Relaxed structures from a DFT study of these cases:
- HfCl4 adsorbed on W(110), with half a layer of O in threefold hollows (2×1)
- the reaction HfCl4 → HfCl3* + Cl* on W(110), with half a layer of O in threefold hollows (2×1)

They can include metastable forms and reference structures, such as a clean host or a free molecule. Learned potentials proposed many of the starting structures, and made any amorphous part.

A slab (Cl4HfO8W64), relaxed in r2SCAN+rVV10 with the first 32 atoms held:
77
Lattice="10.9511 0 0 -3.6504 10.3248 0 0 0 27.5" pbc="T T F"
W 0.913 1.291 6
W 3.65 1.291 6
W 6.388 1.291 6
W 9.126 1.291 6
W 0 3.872 6
W 2.738 3.872 6
W 5.476 3.872 6
W 8.213 3.872 6
W -0.913 6.453 6
W 1.825 6.453 6
W 4.563 6.453 6
W 7.301 6.453 6
W -1.825 9.034 6
W 0.913 9.034 6
W 3.65 9.034 6
W 6.388 9.034 6
W 0 0 8.235
W 2.738 0 8.235
W 5.476 0 8.235
W 8.213 0 8.235
W -0.913 2.581 8.235
W 1.825 2.581 8.235
W 4.563 2.581 8.235
W 7.301 2.581 8.235
W -1.825 5.162 8.235
W 0.913 5.162 8.235
W 3.65 5.162 8.235
W 6.388 5.162 8.235
W -2.738 7.744 8.235
W 0 7.744 8.235
W 2.738 7.744 8.235
W 5.476 7.744 8.235
W 3.628 1.295 10.45
W 2.723 3.88 10.449
W 1.814 6.476 10.443
W 0.89 1.311 10.512
W 6.38 1.296 10.494
W 9.115 1.306 10.478
W -0.015 3.894 10.514
W 5.468 3.871 10.49
W 8.208 3.875 10.478
W -0.913 6.471 10.497
W 4.562 6.456 10.494
W 7.289 6.46 10.466
W -1.84 9.045 10.5
W 3.643 9.044 10.497
W 6.371 9.042 10.457
W 0.896 9.052 10.454
W 4.44 2.656 12.647
W 5.367 0.07 12.66
W 10.851 0.064 12.666
W 1.841 2.55 12.705
W 7.264 2.53 12.702
W 6.397 5.137 12.727
W 0.962 5.161 12.66
W 9.025 5.213 12.684
W 3.558 5.256 12.651
W 0.004 7.716 12.697
W 5.488 7.719 12.706
W 2.641 7.827 12.656
W 8.118 7.841 12.661
W -0.901 10.298 12.714
W 4.578 10.286 12.704
W 9.882 2.646 12.804
O 6.8 0.88 13.844
O 4.971 6.076 13.848
O 4.071 8.641 13.845
O 1.336 0.896 13.855
O 5.87 3.444 13.85
O -1.381 8.659 13.854
O 0.59 3.53 13.956
O -0.343 6.078 13.992
Cl 7.934 5.598 14.936
Cl 9.383 2.336 15.302
Hf -0.496 4.608 15.447
Cl 1.733 5.179 16.074
Cl -1.237 4.862 17.656

A slab (Cl4HfO8W64), relaxed in r2SCAN+rVV10 with the first 32 atoms held:
77
Lattice="10.9511 0 0 -3.6504 10.3248 0 0 0 27.5" pbc="T T F"
W 0.913 1.291 6
W 3.65 1.291 6
W 6.388 1.291 6
W 9.126 1.291 6
W 0 3.872 6
W 2.738 3.872 6
W 5.476 3.872 6
W 8.213 3.872 6
W -0.913 6.453 6
W 1.825 6.453 6
W 4.563 6.453 6
W 7.301 6.453 6
W -1.825 9.034 6
W 0.913 9.034 6
W 3.65 9.034 6
W 6.388 9.034 6
W 0 0 8.235
W 2.738 0 8.235
W 5.476 0 8.235
W 8.213 0 8.235
W -0.913 2.581 8.235
W 1.825 2.581 8.235
W 4.563 2.581 8.235
W 7.301 2.581 8.235
W -1.825 5.162 8.235
W 0.913 5.162 8.235
W 3.65 5.162 8.235
W 6.388 5.162 8.235
W -2.738 7.744 8.235
W 0 7.744 8.235
W 2.738 7.744 8.235
W 5.476 7.744 8.235
W 3.634 1.305 10.449
W 0.905 9.04 10.45
W 0.91 1.304 10.499
W 6.374 1.306 10.494
W 9.112 1.304 10.455
W -0.007 3.874 10.489
W 2.731 3.889 10.466
W 5.455 3.892 10.512
W 8.19 3.879 10.456
W -0.926 6.459 10.495
W 1.825 6.456 10.458
W 4.549 6.469 10.524
W 7.285 6.463 10.463
W -1.831 9.044 10.506
W 3.655 9.049 10.494
W 6.386 9.056 10.464
W 5.378 0.097 12.63
W 10.83 0.099 12.7
W 1.834 2.523 12.689
W 7.308 2.566 12.717
W 9.931 2.625 12.662
W 4.464 2.655 12.664
W 0.885 5.092 12.685
W 6.401 5.15 12.726
W 8.99 5.241 12.658
W 0.023 7.7 12.676
W 2.622 7.79 12.691
W 5.503 7.761 12.675
W 8.152 7.793 12.703
W -0.889 10.293 12.694
W 4.534 10.317 12.689
W 3.464 5.194 12.759
O 6.808 0.918 13.848
O 0.402 3.451 13.836
O -0.499 6.02 13.833
O -1.282 8.645 13.844
O 1.397 0.921 13.863
O 5.886 3.483 13.862
O 4.183 8.68 13.997
O 5.313 6.166 14.116
Cl 7.035 8.717 14.724
Cl 1.63 7.99 15.18
Cl 3.004 4.821 15.329
Hf 3.953 7.078 15.277
Cl 4.659 7.602 17.436

A slab (Cl4HfO8W64), relaxed in r2SCAN+rVV10 with the first 32 atoms held:
77
Lattice="10.9511 0 0 -3.6504 10.3248 0 0 0 27.5" pbc="T T F"
W 0.913 1.291 6
W 3.65 1.291 6
W 6.388 1.291 6
W 9.126 1.291 6
W 0 3.872 6
W 2.738 3.872 6
W 5.476 3.872 6
W 8.213 3.872 6
W -0.913 6.453 6
W 1.825 6.453 6
W 4.563 6.453 6
W 7.301 6.453 6
W -1.825 9.034 6
W 0.913 9.034 6
W 3.65 9.034 6
W 6.388 9.034 6
W 0 0 8.235
W 2.738 0 8.235
W 5.476 0 8.235
W 8.213 0 8.235
W -0.913 2.581 8.235
W 1.825 2.581 8.235
W 4.563 2.581 8.235
W 7.301 2.581 8.235
W -1.825 5.162 8.235
W 0.913 5.162 8.235
W 3.65 5.162 8.235
W 6.388 5.162 8.235
W -2.738 7.744 8.235
W 0 7.744 8.235
W 2.738 7.744 8.235
W 5.476 7.744 8.235
W 7.285 6.462 10.448
W 6.378 9.057 10.441
W 0.903 1.302 10.496
W 3.636 1.303 10.466
W 6.377 1.299 10.502
W 9.105 1.307 10.454
W -0.01 3.876 10.49
W 2.726 3.884 10.475
W 5.453 3.889 10.514
W 8.192 3.88 10.454
W -0.924 6.464 10.487
W 1.816 6.468 10.476
W 4.545 6.461 10.513
W -1.835 9.044 10.499
W 0.902 9.044 10.463
W 3.642 9.05 10.502
W 5.491 7.737 12.623
W 5.389 0.06 12.673
W 10.857 0.098 12.651
W 7.309 2.548 12.718
W 1.839 2.558 12.718
W 4.462 2.672 12.682
W 9.933 2.666 12.657
W 0.885 5.127 12.687
W 6.414 5.147 12.711
W 3.542 5.204 12.73
W 9.001 5.248 12.651
W -0.02 7.725 12.692
W 2.59 7.819 12.7
W 8.107 7.832 12.674
W -0.887 10.309 12.716
W 4.576 10.299 12.708
O 1.33 0.907 13.848
O -0.512 6.068 13.833
O 6.825 0.903 13.861
O 0.412 3.474 13.853
O 5.913 3.495 13.86
O -1.394 8.665 13.852
O 5.125 6.139 13.964
O 4.21 8.605 13.978
Cl 2.431 6.23 14.844
Hf 4.756 7.359 15.731
Cl 6.924 8.285 15.791
Cl 5.035 5.491 17.088
Cl 3.442 8.745 17.057

A slab (Cl4HfO8W64), relaxed in r2SCAN+rVV10 with the first 32 atoms held:
77
Lattice="10.9511 0 0 -3.6504 10.3248 0 0 0 27.5" pbc="T T F"
W 0.913 1.291 6
W 3.65 1.291 6
W 6.388 1.291 6
W 9.126 1.291 6
W 0 3.872 6
W 2.738 3.872 6
W 5.476 3.872 6
W 8.213 3.872 6
W -0.913 6.453 6
W 1.825 6.453 6
W 4.563 6.453 6
W 7.301 6.453 6
W -1.825 9.034 6
W 0.913 9.034 6
W 3.65 9.034 6
W 6.388 9.034 6
W 0 0 8.235
W 2.738 0 8.235
W 5.476 0 8.235
W 8.213 0 8.235
W -0.913 2.581 8.235
W 1.825 2.581 8.235
W 4.563 2.581 8.235
W 7.301 2.581 8.235
W -1.825 5.162 8.235
W 0.913 5.162 8.235
W 3.65 5.162 8.235
W 6.388 5.162 8.235
W -2.738 7.744 8.235
W 0 7.744 8.235
W 2.738 7.744 8.235
W 5.476 7.744 8.235
W 9.107 1.311 10.448
W 0.907 1.302 10.495
W 3.637 1.306 10.458
W 6.378 1.302 10.5
W -0.011 3.881 10.496
W 2.719 3.88 10.459
W 5.462 3.883 10.504
W 8.19 3.884 10.459
W -0.935 6.471 10.502
W 1.812 6.47 10.469
W 4.548 6.466 10.501
W 7.287 6.462 10.459
W -1.827 9.043 10.503
W 0.909 9.04 10.468
W 3.648 9.045 10.504
W 6.388 9.048 10.452
W 10.868 0.111 12.63
W 5.488 7.738 12.638
W 5.396 0.074 12.656
W 1.846 2.553 12.717
W 7.312 2.558 12.719
W 4.464 2.661 12.671
W 9.936 2.658 12.665
W 0.911 5.117 12.701
W 6.381 5.138 12.718
W 3.526 5.214 12.65
W 8.995 5.235 12.659
W -0.017 7.704 12.693
W 8.092 7.792 12.748
W -0.886 10.294 12.707
W 4.585 10.316 12.693
W 2.575 7.786 12.751
O 1.346 0.902 13.845
O 0.408 3.475 13.849
O -0.499 6.046 13.843
O 6.833 0.906 13.853
O 5.896 3.489 13.86
O 4.982 6.104 13.95
O -1.329 8.671 13.871
O 4.237 8.673 13.953
Cl 7.064 7.948 15.168
Cl 2.165 7.259 15.327
Hf 4.609 7.425 15.692
Cl 4.83 5.568 17.073
Cl 4.59 9.191 17.197

A slab (Cl4HfO8W64), relaxed in r2SCAN+rVV10 with the first 32 atoms held:
77
Lattice="10.9511 0 0 -3.6504 10.3248 0 0 0 27.5" pbc="T T F"
W 0.913 1.291 6
W 3.65 1.291 6
W 6.388 1.291 6
W 9.126 1.291 6
W 0 3.872 6
W 2.738 3.872 6
W 5.476 3.872 6
W 8.213 3.872 6
W -0.913 6.453 6
W 1.825 6.453 6
W 4.563 6.453 6
W 7.301 6.453 6
W -1.825 9.034 6
W 0.913 9.034 6
W 3.65 9.034 6
W 6.388 9.034 6
W 0 0 8.235
W 2.738 0 8.235
W 5.476 0 8.235
W 8.213 0 8.235
W -0.913 2.581 8.235
W 1.825 2.581 8.235
W 4.563 2.581 8.235
W 7.301 2.581 8.235
W -1.825 5.162 8.235
W 0.913 5.162 8.235
W 3.65 5.162 8.235
W 6.388 5.162 8.235
W -2.738 7.744 8.235
W 0 7.744 8.235
W 2.738 7.744 8.235
W 5.476 7.744 8.235
W 7.298 6.471 10.445
W 0.903 1.296 10.492
W 3.638 1.303 10.474
W 6.365 1.306 10.511
W 9.105 1.298 10.454
W -0.018 3.889 10.494
W 2.728 3.887 10.472
W 5.457 3.877 10.507
W 8.201 3.881 10.453
W -0.919 6.462 10.507
W 1.817 6.463 10.463
W 4.558 6.468 10.499
W -1.832 9.046 10.496
W 3.641 9.043 10.501
W 0.899 9.05 10.463
W 6.369 9.052 10.451
W 6.392 5.15 12.608
W 8.127 7.85 12.638
W 5.376 0.088 12.679
W 10.847 0.078 12.662
W 1.797 2.536 12.679
W 4.442 2.627 12.726
W 7.325 2.557 12.702
W 9.91 2.662 12.652
W 0.898 5.135 12.69
W 3.499 5.229 12.703
W 9.011 5.233 12.735
W 0.03 7.723 12.711
W 5.497 7.719 12.702
W 2.658 7.805 12.669
W -0.895 10.301 12.72
W 4.576 10.289 12.716
O 0.412 3.476 13.837
O -1.399 8.645 13.847
O 1.323 0.892 13.852
O 6.825 0.907 13.857
O -0.43 6.094 13.866
O 4.092 8.643 13.858
O 6.029 3.531 13.95
O 5.144 6.04 13.969
Cl 3.384 3.812 14.967
Cl 8.017 5.492 15.377
Hf 5.703 4.775 15.693
Cl 6.061 2.995 17.141
Cl 4.822 6.395 17.106

A slab (Cl4HfO8W64), relaxed in r2SCAN+rVV10 with the first 32 atoms held:
77
Lattice="10.9511 0 0 -3.6504 10.3248 0 0 0 27.5" pbc="T T F"
W 0.913 1.291 6
W 3.65 1.291 6
W 6.388 1.291 6
W 9.126 1.291 6
W 0 3.872 6
W 2.738 3.872 6
W 5.476 3.872 6
W 8.213 3.872 6
W -0.913 6.453 6
W 1.825 6.453 6
W 4.563 6.453 6
W 7.301 6.453 6
W -1.825 9.034 6
W 0.913 9.034 6
W 3.65 9.034 6
W 6.388 9.034 6
W 0 0 8.235
W 2.738 0 8.235
W 5.476 0 8.235
W 8.213 0 8.235
W -0.913 2.581 8.235
W 1.825 2.581 8.235
W 4.563 2.581 8.235
W 7.301 2.581 8.235
W -1.825 5.162 8.235
W 0.913 5.162 8.235
W 3.65 5.162 8.235
W 6.388 5.162 8.235
W -2.738 7.744 8.235
W 0 7.744 8.235
W 2.738 7.744 8.235
W 5.476 7.744 8.235
W 6.37 9.054 10.448
W 0.902 1.3 10.497
W 3.632 1.299 10.46
W 6.375 1.301 10.504
W 9.103 1.303 10.46
W -0.022 3.89 10.502
W 2.725 3.888 10.47
W 5.46 3.884 10.501
W 8.2 3.881 10.459
W -0.914 6.462 10.504
W 1.822 6.459 10.468
W 4.561 6.463 10.504
W 7.301 6.467 10.451
W -1.831 9.046 10.495
W 0.9 9.049 10.458
W 3.641 9.045 10.5
W 4.439 2.633 12.65
W 6.4 5.155 12.635
W 8.131 7.854 12.629
W 5.378 0.079 12.671
W 10.85 0.076 12.665
W 1.825 2.536 12.701
W 7.295 2.557 12.718
W 9.908 2.655 12.659
W 0.896 5.124 12.694
W 9.004 5.21 12.75
W 0.028 7.714 12.707
W 5.499 7.734 12.692
W 2.659 7.818 12.656
W -0.891 10.296 12.717
W 4.576 10.301 12.719
W 3.488 5.203 12.751
O 1.321 0.893 13.849
O 0.414 3.464 13.843
O -1.391 8.646 13.844
O 6.809 0.907 13.86
O -0.415 6.09 13.871
O 4.097 8.649 13.852
O 5.898 3.523 13.951
O 5.153 6.092 13.952
Cl 7.985 5.366 15.173
Cl 3.087 4.666 15.325
Hf 5.532 4.845 15.693
Cl 5.756 2.994 17.081
Cl 5.499 6.619 17.188
